Relaxed structures: GaSc on amorphous HfO2

The learned potential PET-MAD made the oxide and the electrode by melting and quenching. DFT then relaxed the atoms toward forces of 0.1 eV/Å.

A periodic stack of oxide and electrode (Ga28Hf42O84Sc27), relaxed in r2SCAN:
181
Lattice="10.5 0 0 0 10.5 0 0 0 25.2509" pbc="T T T"
O 9.107 3.233 0.119
Hf 4.101 5.739 0.125
Hf 5.625 0.27 0.337
Hf 7.045 7.173 0.933
O 7.079 9.333 0.882
O 1.532 2.358 1.018
O 0.361 7.907 1.147
O 0.929 4.879 1.518
O 5.759 5.731 1.471
O 9.215 0.933 1.589
O 3.632 4.37 1.667
O 3.424 6.994 1.712
O 4.705 9.64 1.834
O 1.976 10.115 1.755
Hf 10.41 9.77 1.97
O 6.08 1.288 2.13
O 8.672 6.642 2.151
Hf 0.134 6.375 2.485
Hf 2.097 3.478 2.64
Hf 3.215 8.779 2.846
O 6.552 7.722 2.885
Hf 6.734 9.751 2.986
Hf 4.531 5.691 3.089
O 8.852 9.06 3.123
Hf 9.171 2.004 3.416
O 0.224 3.299 3.468
O 1.362 7.657 3.503
O 0.13 0.327 3.733
Hf 5.043 1.942 3.717
O 3.004 1.964 3.743
O 5.432 3.992 3.853
O 2.771 4.954 4.021
O 7.792 0.707 4.177
O 9.721 5.748 4.228
Hf 8.169 7.23 4.171
O 4.301 7.456 4.208
O 8.158 3.526 4.31
O 5.22 10.481 4.299
O 2.473 9.677 4.625
O 7.26 8.958 5.087
Hf 1.497 1.153 5.231
O 6.634 6.204 5.179
O 9.77 8.107 5.321
Hf 9.187 10.06 5.286
O 9.887 1.808 5.426
Hf 10.006 4.098 5.444
Hf 1.333 8.215 5.477
O 5.924 2.15 5.565
Hf 6.666 4.105 5.586
O 1.443 3.163 5.737
Hf 6.243 0.105 6.098
Hf 2.599 4.751 6.065
Hf 4.913 7.178 6.103
O 2.82 6.918 6.262
O 0.6 10.051 6.328
O 4.706 5.023 6.438
O 0.729 5.526 6.386
O 8.413 4.505 6.71
O 8.124 0.091 6.944
O 5.163 9.017 6.878
Ga 3.112 1.504 7.655
Sc 1.336 6.505 8.123
Sc 1.192 9.76 8.32
Ga 5.607 1.741 8.463
Sc 4.745 4.644 8.487
Sc 8.231 5.292 8.585
Sc 4.672 9.582 8.797
Sc 8.191 0.644 8.865
Ga 2.255 4.034 8.978
Ga 9.656 7.768 9.317
Ga 0.734 1.732 9.409
Ga 6.035 6.952 9.595
Ga 3.426 7.289 9.683
Ga 9.204 3.037 10.039
Sc 3.598 2.135 10.331
Ga 0.217 5.056 10.272
Sc 6.507 3.275 10.567
Ga 10.132 9.995 10.776
Ga 2.371 10.313 10.924
Ga 5.967 0.353 10.986
Sc 3.471 5.112 11.42
Sc 1.189 7.617 11.379
Sc 7.808 8.418 11.372
Ga 8.213 1.332 11.949
Ga 6.364 5.851 11.923
Sc 4.58 8.312 12.109
Sc 0.704 2.052 12.314
Sc 8.795 4.367 12.55
Ga 0.923 4.978 12.724
Sc 3.995 1.185 13.174
Ga 9.753 6.97 13.304
Ga 2.141 9.498 13.268
Ga 6.458 9.928 13.502
Sc 5.894 3.679 13.697
Sc 9.612 9.7 13.835
Ga 3.009 4.017 13.921
Ga 4.557 6.244 14.171
Ga 8.518 2.144 14.346
Sc 1.862 6.936 14.415
Sc 7.19 7.031 14.405
Ga 1.578 0.822 14.894
Sc 4.146 9.243 15.206
Sc 0.605 3.429 15.326
Ga 8.38 4.433 15.559
Ga 3.658 2.392 15.768
Ga 7.368 9.382 15.878
Sc 6.297 1.407 15.971
Ga 0.84 9.106 16.141
Ga 6.008 5.019 16.274
Sc 9.541 0.689 16.601
Sc 3.227 5.16 16.685
Sc 0.074 6.07 16.889
Ga 2.646 7.837 17.208
Sc 5.579 7.686 17.546
Sc 2.461 0.484 17.625
O 6.21 1.779 18.021
Hf 4.71 3.051 18.386
O 8.836 0.273 18.475
O 0.312 5.296 18.744
Hf 1.406 3.53 18.946
O 3.276 4.584 18.861
O 6.259 9.014 18.937
Hf 6.959 0.343 19.212
O 3.202 1.889 19.173
O 8.058 6.782 19.205
O 5.441 6.669 19.252
Hf 10.495 0.184 19.534
O 2.005 10.137 19.687
O 0.126 2.2 19.798
O 5.682 4.016 19.972
Hf 9.573 6.043 20.135
O 10.286 8.642 20.192
Hf 6.785 7.738 20.449
Hf 4.309 5.616 20.453
O 7.681 1.682 20.636
O 5.427 0.584 20.721
O 9.037 4.205 20.692
Hf 1.745 8.304 20.786
Hf 3.495 0.569 20.862
O 2.599 6.514 20.94
O 1.419 3.822 21.101
O 7.58 9.606 21.118
Hf 7.198 3.522 21.169
O 10.203 0.475 21.558
O 3.439 9.168 21.587
O 0.264 6.418 21.743
Hf 10.31 2.566 21.813
O 5.3 7.159 21.781
O 8.371 7.178 21.751
O 3.841 4.517 22.114
Hf 9.415 9.059 22.188
O 3.021 1.603 22.41
Hf 6.926 0.701 22.462
Hf 1.827 5.266 22.522
O 5.936 2.589 22.617
O 0.979 8.807 22.555
O 7.492 4.799 22.711
O 8.475 2.361 22.905
O 10.387 4.232 23.09
Hf 9.181 6.044 23.333
Hf 4.371 8.313 23.292
Hf 4.08 2.978 23.46
O 8.444 10.297 23.473
O 5.556 10.012 23.556
O 2.93 6.826 23.818
O 0.545 1.892 23.938
O 9.537 7.943 23.92
O 2.528 4.138 24.253
Hf 7.279 3.716 24.372
O 0.598 5.998 24.39
Hf 1.079 8.024 24.489
O 2.809 9.342 24.462
O 5.309 4.181 24.651
O 5.396 7.302 24.748
Hf 9.202 1.18 24.773
O 7.032 1.558 24.79
O 3.974 1.445 25.007
Hf 0.572 3.824 25.04
O 7.976 5.705 24.953
O 0.185 10.146 25.134
Hf 2.065 0.64 25.166

A periodic stack of oxide and electrode (Ga28Hf42O84Sc27), relaxed in r2SCAN:
181
Lattice="10.5 0 0 0 10.5 0 0 0 24.75" pbc="T T T"
O 0.779 0.364 0.157
O 9.367 7.899 0.307
O 6.626 8.738 0.298
Hf 6.864 0.267 0.392
O 4.714 1.084 0.415
Hf 5.226 3.159 0.398
O 8.776 0.307 0.881
Hf 2.565 7.056 0.889
O 6.954 2.225 1.001
O 0.961 5.558 1.007
O 3.867 8.724 0.979
Hf 10.209 1.466 1.597
O 3.768 3.215 1.755
O 9.317 3.418 1.863
O 6.977 6.724 1.905
O 2.661 0.367 2.014
Hf 5.526 8.18 1.977
O 4.136 6.45 2.076
O 5.957 4.184 2.175
O 1.538 8.148 2.232
Hf 9.978 8.461 2.184
O 6 10.322 2.252
Hf 4.339 1.288 2.608
Hf 10.499 4.736 2.846
O 9.556 6.524 2.806
Hf 7.508 3.114 2.877
O 0.202 10.403 2.923
O 8.277 8.753 3.143
Hf 4.245 4.757 3.208
O 8.633 1.357 3.299
O 2.034 5.048 3.329
O 0.683 2.603 3.504
Hf 2.042 9.63 3.67
O 6.135 1.839 3.916
Hf 7.715 6.704 3.917
O 8.401 4.616 4.042
O 5.984 8.45 3.991
Hf 7.313 10.358 3.996
O 3.957 0.017 4.154
O 3.759 2.734 4.173
O 5.813 5.646 4.316
O 0.496 8.184 4.395
O 3.151 8.116 4.726
Hf 10.158 1.255 4.869
Hf 1.736 6.641 4.923
Hf 1.94 3.446 5.018
O 0.335 4.914 5.071
O 3.367 5.223 5.361
O 8.878 10.151 5.41
O 1.2 10.427 5.411
O 8.68 7.351 5.589
Hf 4.751 9.039 5.645
O 6.293 0.051 5.78
Hf 4.843 1.738 5.8
O 8.635 2.305 5.849
Hf 9.156 4.186 6.191
Hf 5.211 5.523 6.29
Hf 10.207 8.742 6.367
O 5.75 7.517 6.5
O 3.891 0.061 6.648
O 3.004 2.536 6.571
O 5.368 3.512 6.693
O 7.37 5.175 6.668
O 1.078 7.077 6.688
Sc 2.022 0.829 7.124
Sc 7.93 0.631 7.167
Sc 7.656 7.172 7.368
Sc 3.696 3.304 8.434
Sc 6.694 4.18 8.515
Ga 10.202 0.608 8.592
Sc 1.207 6.545 8.609
Ga 9.59 4.633 8.866
Ga 4.118 6.014 8.988
Ga 1.486 9.346 9.037
Ga 5.76 1.435 9.185
Ga 1.13 2.773 9.32
Sc 9.215 8.749 9.689
Ga 6.519 7.157 9.821
Ga 3.245 0.717 9.859
Sc 8.548 2.156 10.111
Ga 6.559 9.719 10.093
Sc 3.934 8.408 10.432
Ga 6.174 3.278 11.202
Sc 8.317 5.461 11.187
Ga 5.219 5.652 11.29
Ga 1.348 8.186 11.272
Ga 0.099 3.859 11.444
Sc 0.557 0.589 11.49
Sc 3.109 2.729 11.845
Sc 2.496 5.722 11.829
Ga 8.421 10.406 12.138
Ga 9.649 7.905 12.323
Ga 3.104 10.395 12.331
Sc 5.765 0.769 12.375
Sc 6.809 8.033 12.636
Sc 8.383 2.651 13.124
Ga 0.681 2.623 13.656
Sc 5.346 4.477 13.768
Sc 0.125 5.526 13.931
Sc 1.71 8.653 14.048
Ga 4.675 9.454 14.192
Ga 2.63 4.031 14.261
Ga 10.118 0.451 14.356
Ga 7.848 5.238 14.7
Ga 9.422 8.428 14.75
Sc 2.801 1.082 14.785
Ga 5.716 7.336 15.126
Ga 2.963 6.297 15.301
Sc 7.249 10.275 15.29
Ga 6.584 2.498 15.401
Sc 9.367 2.637 15.988
Ga 4.226 3.184 16.072
Ga 9.728 5.356 16.471
Ga 0.735 7.466 16.648
Sc 3.505 8.562 16.864
Sc 0.304 10.153 16.927
Sc 8.175 7.651 17.027
Sc 5.297 5.683 17.1
Sc 1.851 4.16 17.321
O 7.241 9.791 17.499
O 9.569 1.417 17.612
Hf 3.667 1.296 18.148
O 1.827 2.226 18.154
O 4.313 9.906 18.296
Hf 7.56 1.22 18.402
O 5.566 1.923 18.425
O 4.477 7.402 18.537
Hf 8.666 4.835 18.836
O 7.306 7.166 18.805
O 5.219 4.912 18.959
Hf 5.993 8.916 18.978
O 0.784 10.222 19.007
O 7.496 3.258 19.152
O 2.15 4.908 19.252
Hf 0.273 1.729 19.385
O 10.343 3.768 19.462
O 9.859 6.522 19.6
Hf 3.709 6.046 19.802
Hf 0.366 8.44 19.831
O 6.692 0.129 19.995
O 8.944 1.137 20.045
Hf 5.561 3.24 19.99
O 3.816 2.025 20.241
O 1.88 7.081 20.473
Hf 0.616 5.276 20.652
Hf 7.913 6.877 20.789
O 6.292 8.272 20.948
O 9.213 8.505 20.982
O 4.06 4.386 21.16
O 1.066 1.808 21.255
O 9.076 5.036 21.383
O 6.525 5.371 21.608
O 4.172 6.969 21.64
Hf 7.81 0.864 21.666
O 6.602 2.576 21.687
O 1.031 9.105 21.784
Hf 2.882 2.711 21.905
O 1.429 4.183 22.254
Hf 2.424 7.763 22.468
O 8.967 2.374 22.637
Hf 7.837 4.057 22.596
O 0.454 6.612 22.681
Hf 5.735 8.589 22.848
O 9.367 10.427 22.827
Hf 4.787 5.344 22.865
O 7.971 7.588 22.91
Hf 9.895 8.47 23.028
Hf 0.29 1.384 23.142
O 3.845 9.227 23.05
O 6.586 10.465 23.097
O 2.486 1.246 23.26
O 4.059 3.499 23.512
O 2.973 6.156 23.829
O 5.655 6.881 23.928
Hf 0.427 4.865 23.982
O 6.409 4.535 24.095
O 8.93 5.136 24.119
O 1.675 8.471 24.295
O 0.312 2.878 24.542
Hf 7.609 6.658 24.715
Hf 2.792 10.316 24.704

A periodic stack of oxide and electrode (Ga28Hf42O84Sc27), relaxed in r2SCAN:
181
Lattice="10.5 0 0 0 10.5 0 0 0 24.4675" pbc="T T T"
Hf 3.172 6.873 0.049
O 6.698 0.467 0.094
O 1.156 0.723 0.146
Hf 1.022 4.421 0.308
O 7.64 3.09 0.631
O 9.676 5.806 0.849
O 4.733 2.656 1.099
Hf 5.856 9.363 1.141
O 7.115 5.633 1.197
Hf 0.126 7.817 1.177
O 9.501 9.612 1.246
O 10.25 3.168 1.278
O 1.663 6.207 1.312
O 3.992 0.161 1.603
Hf 10.226 1.057 1.6
O 4.369 6.197 1.572
O 2 8.948 1.58
Hf 6.563 1.822 1.731
O 2.378 3.741 1.771
O 7.325 8.05 1.901
Hf 8.6 4.349 2.06
O 6.941 10.463 2.509
Hf 3.358 2.113 2.591
O 1.476 0.969 2.671
Hf 6.078 6.562 2.74
O 4.946 8.473 2.772
O 8.245 2.383 2.963
Hf 2.939 5.443 3
Hf 3.161 9.345 3.214
O 10.151 7.967 3.287
Hf 8.252 9.125 3.405
O 5.469 2.022 3.499
O 9.617 0.323 3.647
O 6.863 4.768 3.617
O 2.609 7.449 3.554
O 9.415 4.965 3.747
O 3.558 3.656 4.027
O 1.349 5.486 4.189
O 4.63 5.947 4.232
O 3.325 0.852 4.326
O 7.338 7.439 4.347
O 1.151 2.652 4.586
Hf 0.859 0.67 4.752
Hf 8.343 1.647 4.914
Hf 1.05 7.4 4.881
O 1.752 9.367 4.918
Hf 5.42 3.831 5.024
O 7.345 10.384 4.979
Hf 5.345 0.7 5.205
Hf 8.081 5.735 5.229
Hf 0.249 4.249 5.37
O 4.48 9.204 5.484
O 8.756 3.677 5.771
O 6.627 2.283 5.902
Hf 2.955 2.547 5.874
O 10.039 6.274 5.925
Hf 4.68 7.218 5.909
O 9.885 1.26 6.157
O 6.205 5.552 6.153
O 2.734 6.968 6.23
O 1.917 4.256 6.486
O 4.165 1.068 6.854
O 4.353 3.814 6.883
Sc 2.992 9.866 6.99
Sc 8.378 3.309 7.789
Sc 2.908 5.42 7.811
Sc 9.669 6.468 7.939
Sc 0.464 1.255 8.049
Ga 10.114 9.162 8.087
Sc 6.375 5.744 8.215
Ga 7.574 8.353 8.287
Sc 4.72 2.393 8.413
Ga 0.316 4.089 8.821
Ga 4.26 7.75 9.015
Ga 5.748 9.966 9.229
Ga 2.909 0.799 9.928
Ga 6.582 3.533 9.976
Sc 8.539 0.018 10.081
Sc 1.542 8.854 10.116
Ga 1.046 6.042 10.215
Ga 9.68 2.528 10.324
Ga 4.462 4.975 10.256
Ga 9.422 7.788 10.425
Sc 8.646 5.139 10.911
Sc 2.157 3.355 11.119
Sc 6.661 7.92 11.137
Ga 0.567 0.73 11.302
Ga 4.163 9.263 11.337
Sc 5.297 1.327 11.378
Ga 7.739 2.734 12.09
Sc 3.255 6.762 12.053
Ga 7.576 0.345 12.77
Sc 5.787 4.74 12.758
Sc 0.254 5.899 12.931
Sc 9.61 9.097 12.978
Sc 2.552 0.312 13.095
Ga 3.993 2.656 13.414
Ga 7.817 6.852 13.593
Sc 10.094 1.974 13.732
Ga 1.649 8.339 13.844
Ga 1.825 3.843 13.878
Sc 5.675 9.277 13.944
Ga 8.53 4.271 14
Sc 6.388 2.149 14.705
Ga 5.038 6.715 14.816
Ga 2.314 6.224 14.888
Ga 10.039 7.27 15.197
Ga 8.278 0.126 15.316
Sc 3.973 4.178 15.713
Ga 6.725 4.901 15.655
Ga 3.783 1.242 15.767
Sc 0.509 9.978 15.891
Sc 0.036 4.726 16.341
Sc 3.573 8.612 16.257
Ga 1.342 2.151 16.484
Sc 7.681 7.685 16.595
Ga 5.841 10.348 16.59
Sc 9.102 1.935 17.384
O 1.118 9.155 17.622
O 3.85 4.433 17.736
O 9.317 3.939 17.808
O 0.953 5.689 18.027
O 6.718 6.626 18.224
O 3.966 8.006 18.159
Hf 4.994 2.524 18.305
O 7.19 2.482 18.422
Hf 7.549 4.598 18.352
O 8.966 7.855 18.431
Hf 4.679 6.161 18.572
Hf 0.373 7.536 18.654
Hf 2.097 4.08 18.789
Hf 0.99 0.249 19.106
O 9.42 0.913 19.191
Hf 4.959 9.467 19.244
O 3.052 10.34 19.371
O 3.301 2.55 19.482
O 5.706 4.413 19.476
O 7.027 9.606 19.52
O 3.108 5.715 19.848
O 5.372 1.164 19.898
Hf 7.622 7.629 19.946
Hf 7.517 1.079 20.064
O 0.74 9.018 20.097
O 8.094 5.531 20.248
O 5.518 7.442 20.257
O 1.083 4.246 20.556
O 1.397 1.335 20.83
O 10.428 6.833 20.777
Hf 3.471 0.91 21.031
O 7.499 2.982 21.045
Hf 9.842 4.891 21.443
O 4.687 9.68 21.351
Hf 6.202 4.46 21.518
O 4.114 3.948 21.766
Hf 2.562 5.211 21.766
O 7.606 8.303 21.812
O 7.654 0.678 22.058
Hf 0.595 8.434 22.081
O 9.82 2.899 22.235
Hf 5.365 8.036 22.306
O 2.094 9.945 22.343
O 9.996 10.019 22.313
O 3.458 6.978 22.373
Hf 0.561 1.395 22.719
O 6.116 6.134 22.744
O 8.306 4.851 22.876
O 0.713 5.443 22.887
O 3.715 1.18 23.149
Hf 7.96 2.502 23.134
O 5.985 3.175 23.099
O 1.782 2.974 23.427
Hf 8.296 9.788 23.452
Hf 4.031 3.071 23.713
O 9.423 7.874 23.755
O 3.091 4.966 23.923
O 1.512 8.092 23.93
Hf 7.857 6.483 24.011
O 6.736 8.38 23.998
O 9.26 1.162 24.087
O 4.303 8.621 24.21
Hf 2.707 10.021 24.306

A periodic stack of oxide and electrode (Ga28Hf42O84Sc27), relaxed in r2SCAN:
181
Lattice="10.5 0 0 0 10.5 0 0 0 25.0586" pbc="T T T"
Hf 3.009 7.229 0.019
O 9.038 8.518 0.028
O 4.83 0.653 0.135
Hf 3.296 2.087 0.106
O 1.33 1.654 0.529
Hf 7.267 7.35 0.586
O 8.929 6.137 0.761
O 9.014 3.12 0.955
O 1.323 6.696 1.049
O 3.328 8.949 0.996
O 7.238 10.306 1.016
O 4.541 3.23 1.283
O 3.879 5.811 1.298
Hf 7.219 1.966 1.428
O 6.568 5.515 1.512
O 0.679 9.804 1.563
O 5.747 7.97 1.801
Hf 4.946 9.899 1.772
Hf 9.182 9.754 1.937
Hf 8.685 4.761 2.161
O 3.135 1.077 2.291
O 8.323 8.031 2.492
O 8.707 1.072 2.627
Hf 1.984 5.683 2.713
O 5.742 1.236 2.792
O 7.31 3.359 2.82
O 0.07 4.681 2.786
Hf 5.254 6.165 2.983
O 2.467 3.773 3.079
Hf 1.599 0.061 3.219
Hf 4.179 2.713 3.269
O 3.429 6.896 3.519
O 4.509 9.686 3.718
O 7.834 5.699 3.884
O 10.082 9.759 3.899
O 5.266 4.365 4.029
O 0.731 1.59 4.153
Hf 7.696 7.838 4.349
O 7.409 9.843 4.458
Hf 0.687 3.668 4.556
O 1.362 5.709 4.631
O 5.768 7.36 4.559
Hf 8.964 1.038 4.656
O 9.19 3.141 4.712
O 1.992 9.171 4.672
Hf 7.233 3.906 4.893
Hf 5.7 0.362 4.966
O 4.234 1.779 5.061
Hf 3.849 8.221 5.092
O 7.104 1.866 5.248
O 9.091 7.669 5.731
O 2.369 3.594 5.829
Hf 0.269 8.988 5.881
O 4.896 9.538 6.305
O 9.345 10.462 6.346
O 3.583 6.828 6.408
O 0.072 4.441 6.524
O 7.715 4.944 6.589
Hf 2.184 5.511 6.586
O 0.826 7.189 6.843
Sc 3.537 2.396 6.923
Hf 9.45 6.077 6.98
Ga 1.649 0.363 7.735
Sc 0.178 3.05 8.084
Sc 4.156 9.87 8.188
Sc 9.444 0.025 8.383
Sc 7.141 4.753 8.568
Sc 1.182 7.685 8.869
Ga 4.463 4.207 8.987
Ga 5.446 1.635 9.075
Ga 1.962 4.855 9.237
Ga 8.917 7.076 9.36
Ga 8.44 2.458 9.674
Ga 3.853 7.67 10.023
Sc 6.551 8.334 9.999
Sc 2.712 2.235 10.061
Ga 1.599 10.188 10.186
Ga 7.331 0.397 10.629
Ga 5.527 5.737 10.741
Sc 10.03 4.701 10.796
Ga 0.131 1.762 11.041
Sc 9.606 9.117 11.25
Sc 6.171 3.156 11.517
Sc 4.468 10.368 11.509
Ga 1.796 7.986 11.62
Sc 2.816 5.288 11.769
Ga 7.863 6.673 11.775
Ga 3.568 2.332 12.62
Sc 4.819 7.383 12.788
Sc 1.522 0.303 12.982
Sc 8.778 1.707 13.036
Sc 7.108 9.304 13.069
Ga 8.666 4.563 13.193
Sc 10.237 6.935 13.619
Ga 5.791 1.294 13.688
Sc 0.986 3.519 13.744
Ga 2.514 8.372 14.027
Ga 9.632 9.736 14.1
Sc 4.59 4.375 14.21
Ga 2.214 5.887 14.549
Ga 7.112 3.16 14.813
Ga 2.896 1.852 15.075
Ga 6.31 7.547 15.211
Sc 4.54 9.806 15.178
Ga 0.355 1.332 15.423
Ga 8.127 5.73 15.542
Sc 7.619 0.422 15.878
Ga 8.831 8.202 16.011
Ga 4.031 6.699 16.149
Sc 1.028 9.086 16.183
Ga 5.144 2.042 16.363
Sc 9.258 3.37 16.642
Ga 0.217 6.107 16.551
Sc 2.896 4.17 16.864
Sc 5.997 4.675 17.253
O 8.599 1.346 17.4
Sc 6.574 8.063 18.003
O 0.726 9.558 18.195
Hf 10.481 1.012 18.356
O 10.162 3.07 18.45
O 2.271 3.638 18.73
O 7.204 3.586 18.664
O 6.023 6.158 18.841
O 4.449 8.454 18.922
Hf 7.336 1.54 19.015
Hf 0.105 7.813 18.963
Hf 3.813 6.585 19.051
O 5.395 1.391 19.277
O 1.789 6.428 19.295
O 8.61 7.805 19.321
Hf 0.601 4.609 19.384
O 6.69 9.712 19.377
O 9.018 0.335 19.633
O 3.065 0.934 19.638
Hf 4.001 2.847 19.585
Hf 4.673 10.128 20.053
Hf 7.053 4.932 20.224
O 9.124 4.975 20.233
O 0.632 1.464 20.355
O 5.388 3.793 20.844
Hf 7.679 8.67 20.814
O 0.606 8.216 20.855
O 7.599 1.912 21.038
O 2.871 2.99 21.343
O 3.726 6.622 21.273
O 6.852 6.843 21.267
O 0.929 4.71 21.446
O 3.052 9.598 21.434
Hf 2.286 1.051 21.535
Hf 9.509 1.095 21.491
O 5.691 9.084 21.673
O 4.673 1.088 21.819
Hf 2.124 7.869 22.007
O 7.446 4.333 22.209
O 8.669 9.797 22.175
Hf 9.473 4.833 22.264
Hf 6.238 2.667 22.541
O 0.599 0.512 22.699
Hf 2.734 4.525 22.691
Hf 5.439 7.128 22.706
O 9.598 2.722 22.772
O 9.393 6.753 22.781
Hf 4.786 10.223 23.299
O 6.657 0.821 23.37
O 1.81 6.291 23.413
O 3.886 8.298 23.482
O 4.441 3.257 23.61
O 2.855 0.589 23.708
O 4.17 5.74 23.747
O 1.243 8.488 23.946
O 1.964 3.444 24.129
O 6.543 6.165 24.145
O 6.426 8.653 24.08
Hf 7.968 10.029 24.075
O 10.271 4.777 24.199
Hf 10.371 6.812 24.49
Hf 10.401 2.831 24.626
Hf 1.035 10.371 24.589
O 6.728 3.112 24.712
O 9.551 0.625 24.82
Hf 5.398 4.628 25.034

A periodic stack of oxide and electrode (Ga28Hf42O84Sc27), relaxed in r2SCAN:
181
Lattice="10.5 0 0 0 10.5 0 0 0 24.8355" pbc="T T T"
Hf 4.466 0.058 0.113
Hf 5.753 4.306 0.114
Hf 1.887 5.192 0.144
Hf 0.998 1.523 0.289
Hf 10.101 8.778 0.592
O 9.502 2.278 0.666
O 5.44 2.281 0.77
Hf 7.522 1.381 0.872
O 7.34 5.37 0.948
O 10.337 4.867 1.046
O 0.896 10.207 1.187
O 1.159 7.712 1.408
O 8.652 10.095 1.534
O 6.06 0.034 1.616
O 3.69 9.535 1.652
O 6.584 7.603 1.907
O 2.133 5.483 2.037
O 9.303 7.513 2.032
O 1.08 2.436 2.082
O 5.201 4.728 2.073
O 7.452 2.811 2.408
Hf 9.625 3.289 2.584
Hf 1.975 9.174 2.726
O 3.68 1.386 2.843
Hf 0.424 6.146 2.808
Hf 5.157 2.884 2.893
Hf 6.869 5.667 2.871
Hf 7.946 8.774 2.936
O 8.841 5.083 3.311
Hf 4.953 10.285 3.316
Hf 2.052 2.331 3.806
O 1.232 0.213 3.866
O 0.674 4.074 3.885
O 9.22 1.895 3.978
O 1.104 7.755 3.96
O 5.857 1.465 4.195
O 3.595 9.083 4.25
O 6.581 9.508 4.241
O 3.721 3.433 4.291
O 7.401 7.038 4.316
O 6.324 4.238 4.433
O 9.28 9.207 4.562
Hf 7.414 2.4 5.102
Hf 10.201 0.604 5.237
O 4.325 6.255 5.193
O 10.411 6.01 5.43
O 1.018 2.119 5.544
Hf 8.385 5.819 5.585
O 8.802 3.793 5.84
Hf 0.181 8.014 5.8
Hf 4.599 4.454 5.907
O 8.146 0.695 6.018
Hf 3.864 7.948 5.983
Hf 0.555 4.084 6.14
Hf 7.491 9.287 6.139
O 2.53 4.307 6.491
O 8.669 7.646 6.626
O 1.996 8.116 6.642
O 5.54 8.93 6.606
O 6.309 2.898 6.777
O 0.127 9.86 6.751
Sc 7.929 3.929 7.814
Sc 1.375 9.388 8.341
Sc 2.666 3.655 8.445
Ga 5.018 5.746 8.422
Ga 0.001 2.738 8.499
Sc 8.094 7.081 8.64
Sc 5.535 2.369 8.694
Sc 5.358 8.829 8.667
Ga 10.187 5.129 8.898
Ga 3.53 0.439 9.098
Ga 7.785 9.975 9.376
Ga 0.195 7.293 9.779
Ga 1.073 1.361 10.191
Ga 6.732 4.378 10.242
Sc 8.496 2.114 10.31
Sc 2.89 7.332 10.46
Ga 4.019 4.732 10.665
Ga 5.775 6.738 10.815
Ga 3.545 2.215 11.067
Sc 5.628 0.213 11.262
Sc 1.273 4.279 11.308
Sc 10.028 9.456 11.449
Ga 2.367 10.012 11.372
Sc 8.71 5.798 11.562
Ga 7.433 8.432 11.846
Ga 0.785 6.871 12.49
Ga 4.547 8.438 12.566
Ga 9.227 3.247 12.677
Ga 8.101 0.913 12.75
Sc 6.008 3.008 12.769
Sc 0.892 1.543 13.176
Sc 3.39 6.006 13.293
Ga 6.272 6.561 13.626
Ga 3.889 0.964 13.696
Ga 3.049 3.386 13.799
Sc 1.938 9.179 14.013
Ga 8.069 4.762 14.326
Sc 9.128 7.398 14.254
Ga 9.61 10.119 14.332
Sc 0.433 4.473 14.393
Sc 6.276 9.92 14.365
Sc 8.379 2.137 15.352
Ga 1.227 6.948 15.42
Sc 5.472 4.493 15.557
Ga 6.907 7.591 15.843
Ga 5.595 1.698 15.913
Ga 2.787 5.062 16.035
Sc 3.98 7.643 16.04
Ga 0.445 0.897 16.069
Ga 3.745 10.353 16.21
Sc 2.686 2.401 16.626
Sc 9.929 8.908 16.842
Sc 8.622 5.49 17.165
O 6.434 4.701 17.299
Sc 6.556 9.826 17.584
Sc 1.59 6.53 18.183
Hf 5.825 6.5 18.154
O 3.719 7.296 18.23
O 8.398 3.646 18.319
O 8.567 9.317 18.409
Hf 1.762 10.498 18.386
O 0.714 8.449 18.533
O 7.754 6.66 18.616
O 6.991 1.077 18.699
O 2.161 2 18.698
Hf 6.374 3.176 18.682
O 10.169 5.649 18.803
O 5.878 8.509 19.027
Hf 9.339 7.546 19.477
O 5.672 5.013 19.671
Hf 8.441 0.251 19.836
O 2.369 5.553 19.806
O 3.395 10.081 19.773
O 4.717 2.487 19.93
Hf 2.791 3.538 19.917
Hf 9.323 4.071 20.006
Hf 4.148 8.206 19.986
O 9.52 1.885 20.1
O 0.776 3.664 20.676
O 0.746 10.458 20.718
O 7.352 3.471 20.794
Hf 4.5 0.788 20.981
O 8.512 5.784 20.954
O 0.252 7.234 21.07
O 6.882 0.669 21.24
O 8.607 9.052 21.185
O 4.758 6.695 21.372
Hf 6.419 5.46 21.487
O 2.659 7.966 21.518
Hf 0.439 1.802 21.569
O 2.666 1.752 21.555
O 5.124 9.326 21.638
Hf 1.79 5.998 21.747
O 3 4.298 21.905
O 6.993 7.375 22.39
Hf 1.438 9.417 22.367
Hf 7.095 2.354 22.516
O 9.274 2.81 22.525
Hf 9.233 7.12 22.485
Hf 7.033 9.474 22.541
O 5.66 3.94 22.77
O 4.962 1.432 22.904
O 0.238 5.528 23.125
Hf 4.249 7.732 23.09
Hf 3.471 2.872 23.24
O 0.584 0.623 23.279
O 0.282 8.326 23.504
O 8.249 5.673 23.603
O 2.665 6.521 23.623
O 3.149 9.5 23.569
O 7.409 0.629 23.785
O 1.235 3.318 24.035
Hf 9.463 4.111 24.119
O 8.422 8.46 24.094
O 5.327 6.255 24.184
O 5.663 8.915 24.176
O 7.484 3.182 24.375
O 2.968 1.421 24.694
O 3.639 4.193 24.738
Hf 7.008 7.139 24.777
